Relaxed structures from a DFT study of HF adsorbed on TiN(111), with a full layer of O in the places of the next N

They can include metastable forms and reference structures, such as a clean host or a free molecule. Learned potentials proposed many of the starting structures, and made any amorphous part.

A slab (FHN36O24Ti48), relaxed in r2SCAN+rVV10 with the first 48 atoms held:
110
Lattice="10.3475 0 0 -5.1737 8.9612 0 0 0 26" pbc="T T F"
O 1.725 0 5
O 6.898 0 5
O -0.862 1.494 5
O 4.311 1.494 5
O 1.725 2.987 5
O 6.898 2.987 5
O -0.862 4.481 5
O 4.311 4.481 5
O -3.449 5.974 5
O 1.725 5.974 5
O -0.862 7.468 5
O 4.311 7.468 5
Ti 3.449 0 5.95
Ti 8.623 0 5.95
Ti 0.862 1.494 5.95
Ti 6.036 1.494 5.95
Ti -1.725 2.987 5.95
Ti 3.449 2.987 5.95
Ti 0.862 4.481 5.95
Ti 6.036 4.481 5.95
Ti -1.725 5.974 5.95
Ti 3.449 5.974 5.95
Ti -4.311 7.468 5.95
Ti 0.862 7.468 5.95
N 0 0 7.17
N 5.174 0 7.17
N 2.587 1.494 7.17
N 7.761 1.494 7.17
N 0 2.987 7.17
N 5.174 2.987 7.17
N -2.587 4.481 7.17
N 2.587 4.481 7.17
N 0 5.974 7.17
N 5.174 5.974 7.17
N -2.587 7.468 7.17
N 2.587 7.468 7.17
Ti 1.725 0 8.389
Ti 6.898 0 8.389
Ti -0.862 1.494 8.389
Ti 4.311 1.494 8.389
Ti 1.725 2.987 8.389
Ti 6.898 2.987 8.389
Ti -0.862 4.481 8.389
Ti 4.311 4.481 8.389
Ti -3.449 5.974 8.389
Ti 1.725 5.974 8.389
Ti -0.862 7.468 8.389
Ti 4.311 7.468 8.389
N 3.45 0.001 9.608
N 8.625 0.002 9.609
N 0.862 1.497 9.61
N 6.037 1.494 9.61
N -1.724 2.99 9.609
N 3.449 2.988 9.61
N 0.862 4.483 9.609
N 6.036 4.481 9.608
N -1.724 5.976 9.609
N 3.451 5.976 9.61
N -4.31 7.469 9.608
N 0.865 7.469 9.609
Ti 0.003 0.001 10.82
Ti 5.173 0 10.82
Ti 2.588 1.494 10.82
Ti 7.763 1.495 10.814
Ti 0 2.994 10.821
Ti 5.174 2.989 10.819
Ti -2.588 4.485 10.821
Ti 2.587 4.482 10.814
Ti 0.001 5.978 10.82
Ti 5.178 5.976 10.821
Ti -2.586 7.472 10.82
Ti 2.591 7.471 10.82
N 1.726 0.004 12.058
N 6.9 0.002 12.059
N -0.863 1.496 12.059
N 4.314 1.499 12.057
N 1.727 2.99 12.059
N 6.9 2.99 12.059
N -0.858 4.479 12.058
N 4.313 4.483 12.059
N -3.45 5.974 12.058
N 1.726 5.975 12.059
N -0.859 7.471 12.058
N 4.309 7.471 12.057
Ti 3.456 0.013 13.289
Ti 8.632 0.012 13.309
Ti 0.873 1.499 13.307
Ti 6.042 1.506 13.302
Ti -1.716 3 13.31
Ti 3.456 2.998 13.305
Ti 0.867 4.494 13.312
Ti 6.046 4.499 13.321
Ti -1.715 5.98 13.275
Ti 3.457 5.988 13.303
Ti -4.308 7.479 13.281
Ti 0.863 7.48 13.315
O 0 0.004 14.226
O 5.176 0.001 14.226
O 2.587 1.497 14.226
O 7.761 1.495 14.224
O 0.002 2.987 14.225
O 5.175 2.99 14.224
O 2.587 4.482 14.224
O 7.758 4.478 14.223
O 0.005 5.978 14.224
O 5.174 5.973 14.226
O -2.586 7.472 14.248
O 2.586 7.47 14.225
H -2.504 7.083 15.966
F -2.404 6.683 16.803

A slab (FHN36O24Ti48), relaxed in r2SCAN+rVV10 with the first 48 atoms held:
110
Lattice="10.3475 0 0 -5.1737 8.9612 0 0 0 26" pbc="T T F"
O 1.725 0 5
O 6.898 0 5
O -0.862 1.494 5
O 4.311 1.494 5
O 1.725 2.987 5
O 6.898 2.987 5
O -0.862 4.481 5
O 4.311 4.481 5
O -3.449 5.974 5
O 1.725 5.974 5
O -0.862 7.468 5
O 4.311 7.468 5
Ti 3.449 0 5.95
Ti 8.623 0 5.95
Ti 0.862 1.494 5.95
Ti 6.036 1.494 5.95
Ti -1.725 2.987 5.95
Ti 3.449 2.987 5.95
Ti 0.862 4.481 5.95
Ti 6.036 4.481 5.95
Ti -1.725 5.974 5.95
Ti 3.449 5.974 5.95
Ti -4.311 7.468 5.95
Ti 0.862 7.468 5.95
N 0 0 7.17
N 5.174 0 7.17
N 2.587 1.494 7.17
N 7.761 1.494 7.17
N 0 2.987 7.17
N 5.174 2.987 7.17
N -2.587 4.481 7.17
N 2.587 4.481 7.17
N 0 5.974 7.17
N 5.174 5.974 7.17
N -2.587 7.468 7.17
N 2.587 7.468 7.17
Ti 1.725 0 8.389
Ti 6.898 0 8.389
Ti -0.862 1.494 8.389
Ti 4.311 1.494 8.389
Ti 1.725 2.987 8.389
Ti 6.898 2.987 8.389
Ti -0.862 4.481 8.389
Ti 4.311 4.481 8.389
Ti -3.449 5.974 8.389
Ti 1.725 5.974 8.389
Ti -0.862 7.468 8.389
Ti 4.311 7.468 8.389
N 3.449 0.001 9.61
N 8.623 0.003 9.609
N 0.863 1.496 9.61
N 6.036 1.494 9.609
N -1.724 2.989 9.608
N 3.451 2.989 9.609
N 0.865 4.482 9.609
N 6.037 4.482 9.608
N -1.724 5.975 9.609
N 3.451 5.976 9.61
N -4.312 7.471 9.609
N 0.863 7.468 9.61
Ti -0.001 0.005 10.819
Ti 5.173 0 10.82
Ti 2.589 1.496 10.814
Ti 7.762 1.498 10.822
Ti 0 2.992 10.821
Ti 5.178 2.991 10.822
Ti -2.586 4.482 10.82
Ti 2.591 4.482 10.819
Ti 0.001 5.975 10.82
Ti 5.178 5.976 10.821
Ti -2.587 7.469 10.82
Ti 2.588 7.471 10.814
N 1.727 0.002 12.059
N 6.9 0.001 12.059
N -0.859 1.493 12.058
N 4.311 1.496 12.059
N 1.726 2.989 12.059
N 6.899 2.989 12.058
N -0.858 4.483 12.058
N 4.309 4.483 12.058
N -3.449 5.979 12.058
N 1.725 5.977 12.059
N -0.859 7.474 12.057
N 4.312 7.47 12.059
Ti 3.456 0.012 13.31
Ti 8.629 0.014 13.307
Ti 0.866 1.506 13.304
Ti 6.046 1.512 13.307
Ti -1.718 2.994 13.282
Ti 3.458 2.999 13.307
Ti 0.862 4.493 13.319
Ti 6.04 4.49 13.284
Ti -1.716 5.99 13.279
Ti 3.459 5.984 13.304
Ti -4.301 7.474 13.316
Ti 0.869 7.481 13.31
O 0.002 -0.001 14.225
O 5.175 0.002 14.225
O 2.587 1.495 14.225
O 7.76 1.492 14.227
O 0.003 2.99 14.226
O 5.172 2.986 14.227
O -2.587 4.481 14.249
O 2.586 4.482 14.225
O 0.005 5.975 14.222
O 5.175 5.979 14.226
O -2.588 7.472 14.223
O 2.588 7.468 14.225
H -2.349 4.774 15.97
F -2.105 5.09 16.814

A slab (FHN36O24Ti48), relaxed in rev-vdW-DF2 with the first 48 atoms held:
110
Lattice="10.362 0 0 -5.181 8.9737 0 0 0 26.0364" pbc="T T F"
O 1.727 0 5.007
O 6.908 0 5.007
O -0.863 1.496 5.007
O 4.317 1.496 5.007
O 1.727 2.991 5.007
O 6.908 2.991 5.007
O -0.863 4.487 5.007
O 4.317 4.487 5.007
O -3.454 5.982 5.007
O 1.727 5.982 5.007
O -0.863 7.479 5.007
O 4.317 7.479 5.007
Ti 3.454 0 5.958
Ti 8.635 0 5.958
Ti 0.863 1.496 5.958
Ti 6.045 1.496 5.958
Ti -1.727 2.991 5.958
Ti 3.454 2.991 5.958
Ti 0.863 4.487 5.958
Ti 6.045 4.487 5.958
Ti -1.727 5.982 5.958
Ti 3.454 5.982 5.958
Ti -4.317 7.479 5.958
Ti 0.863 7.479 5.958
N 0 0 7.18
N 5.181 0 7.18
N 2.591 1.496 7.18
N 7.772 1.496 7.18
N 0 2.991 7.18
N 5.181 2.991 7.18
N -2.591 4.487 7.18
N 2.591 4.487 7.18
N 0 5.982 7.18
N 5.181 5.982 7.18
N -2.591 7.479 7.18
N 2.591 7.479 7.18
Ti 1.727 0 8.401
Ti 6.908 0 8.401
Ti -0.863 1.496 8.401
Ti 4.317 1.496 8.401
Ti 1.727 2.991 8.401
Ti 6.908 2.991 8.401
Ti -0.863 4.487 8.401
Ti 4.317 4.487 8.401
Ti -3.454 5.982 8.401
Ti 1.727 5.982 8.401
Ti -0.863 7.479 8.401
Ti 4.317 7.479 8.401
N 3.455 0.001 9.621
N 8.637 0.002 9.622
N 0.864 1.498 9.622
N 6.045 1.496 9.622
N -1.727 2.994 9.622
N 3.454 2.992 9.623
N 0.864 4.489 9.622
N 6.045 4.487 9.622
N -1.726 5.984 9.621
N 3.456 5.984 9.622
N -4.316 7.48 9.621
N 0.866 7.48 9.622
Ti 0.004 0.002 10.835
Ti 5.182 0.001 10.835
Ti 2.591 1.497 10.835
Ti 7.773 1.499 10.83
Ti 0 2.996 10.835
Ti 5.181 2.992 10.835
Ti -2.59 4.492 10.836
Ti 2.592 4.49 10.83
Ti 0 5.987 10.835
Ti 5.185 5.986 10.836
Ti -2.589 7.481 10.835
Ti 2.595 7.481 10.835
N 1.727 0.005 12.072
N 6.909 0.003 12.073
N -0.863 1.498 12.073
N 4.321 1.502 12.071
N 1.729 2.994 12.073
N 6.91 2.993 12.073
N -0.86 4.486 12.072
N 4.318 4.489 12.073
N -3.453 5.984 12.072
N 1.728 5.984 12.073
N -0.86 7.481 12.072
N 4.315 7.481 12.072
Ti 3.462 0.014 13.297
Ti 8.644 0.01 13.323
Ti 0.873 1.502 13.33
Ti 6.05 1.506 13.324
Ti -1.721 3.004 13.324
Ti 3.46 3.001 13.325
Ti 0.867 4.5 13.323
Ti 6.054 4.503 13.326
Ti -1.721 5.989 13.298
Ti 3.462 5.995 13.324
Ti -4.315 7.487 13.299
Ti 0.864 7.49 13.331
O 0.001 0.004 14.252
O 5.183 0.001 14.251
O 2.59 1.499 14.251
O 7.772 1.497 14.251
O 0.002 2.991 14.251
O 5.182 2.993 14.251
O -2.591 4.487 14.252
O 2.591 4.488 14.251
O 0.002 5.985 14.251
O 5.181 5.982 14.252
O -2.589 7.481 14.276
O 2.59 7.48 14.251
H -2.528 7.578 16.039
F -2.465 7.677 16.977

A slab (FHN36O24Ti48), relaxed in vdW-DF2 with the first 48 atoms held:
110
Lattice="10.6041 0 0 -5.3021 9.1834 0 0 0 26.6448" pbc="T T F"
O 1.768 0 5.124
O 7.069 0 5.124
O -0.883 1.531 5.124
O 4.418 1.531 5.124
O 1.768 3.061 5.124
O 7.069 3.061 5.124
O -0.883 4.592 5.124
O 4.418 4.592 5.124
O -3.535 6.122 5.124
O 1.768 6.122 5.124
O -0.883 7.653 5.124
O 4.418 7.653 5.124
Ti 3.534 0 6.098
Ti 8.837 0 6.098
Ti 0.883 1.531 6.098
Ti 6.186 1.531 6.098
Ti -1.768 3.061 6.098
Ti 3.534 3.061 6.098
Ti 0.883 4.592 6.098
Ti 6.186 4.592 6.098
Ti -1.768 6.122 6.098
Ti 3.534 6.122 6.098
Ti -4.418 7.653 6.098
Ti 0.883 7.653 6.098
N 0 0 7.348
N 5.302 0 7.348
N 2.651 1.531 7.348
N 7.953 1.531 7.348
N 0 3.061 7.348
N 5.302 3.061 7.348
N -2.651 4.592 7.348
N 2.651 4.592 7.348
N 0 6.122 7.348
N 5.302 6.122 7.348
N -2.651 7.653 7.348
N 2.651 7.653 7.348
Ti 1.768 0 8.597
Ti 7.069 0 8.597
Ti -0.883 1.531 8.597
Ti 4.418 1.531 8.597
Ti 1.768 3.061 8.597
Ti 7.069 3.061 8.597
Ti -0.883 4.592 8.597
Ti 4.418 4.592 8.597
Ti -3.535 6.122 8.597
Ti 1.768 6.122 8.597
Ti -0.883 7.653 8.597
Ti 4.418 7.653 8.597
N 3.535 0.002 9.831
N 8.838 0.002 9.832
N 0.884 4.594 9.832
N 6.185 4.591 9.832
N 0.884 1.534 9.852
N 6.186 1.532 9.853
N -1.767 3.063 9.853
N 3.535 3.062 9.853
N -1.767 6.124 9.852
N 3.535 6.124 9.853
N -4.417 7.654 9.852
N 0.886 7.654 9.852
Ti 5.272 0.001 11.089
Ti 10.577 0.003 11.089
Ti 2.666 1.506 11.089
Ti 7.971 1.506 11.085
Ti 0.016 3.094 11.092
Ti 5.318 3.089 11.096
Ti 2.621 4.595 11.085
Ti 7.922 4.595 11.088
Ti 0.015 6.1 11.089
Ti 5.32 6.097 11.088
Ti -2.634 7.682 11.089
Ti 2.671 7.684 11.092
N 1.781 0.002 12.349
N -0.868 4.592 12.35
N -0.889 7.666 12.349
N 4.41 7.666 12.35
N 7.084 0.003 12.351
N 4.414 1.523 12.352
N 9.715 1.521 12.353
N 1.762 3.075 12.351
N 7.065 3.075 12.352
N 4.432 4.595 12.352
N 1.762 6.113 12.353
N 7.063 6.111 12.353
Ti 0.891 1.538 13.576
Ti 6.187 1.538 13.571
Ti -1.763 3.07 13.569
Ti 3.54 3.066 13.571
Ti -1.76 6.132 13.555
Ti 3.54 6.131 13.57
Ti -4.414 7.664 13.554
Ti 0.886 7.663 13.575
Ti 3.546 0.019 13.756
Ti 8.842 0.01 13.8
Ti 0.889 4.602 13.799
Ti 6.193 4.605 13.81
O 10.591 0.003 14.566
O 2.655 1.52 14.565
O 7.961 1.521 14.567
O 0.009 3.077 14.565
O 5.312 3.079 14.567
O 2.638 4.594 14.567
O 7.941 4.594 14.567
O 0.009 6.112 14.567
O 5.309 6.113 14.566
O -2.642 7.668 14.587
O 2.66 7.669 14.565
O -0.011 9.182 14.565
H -2.841 7.389 16.389
F -3.016 7.148 17.286
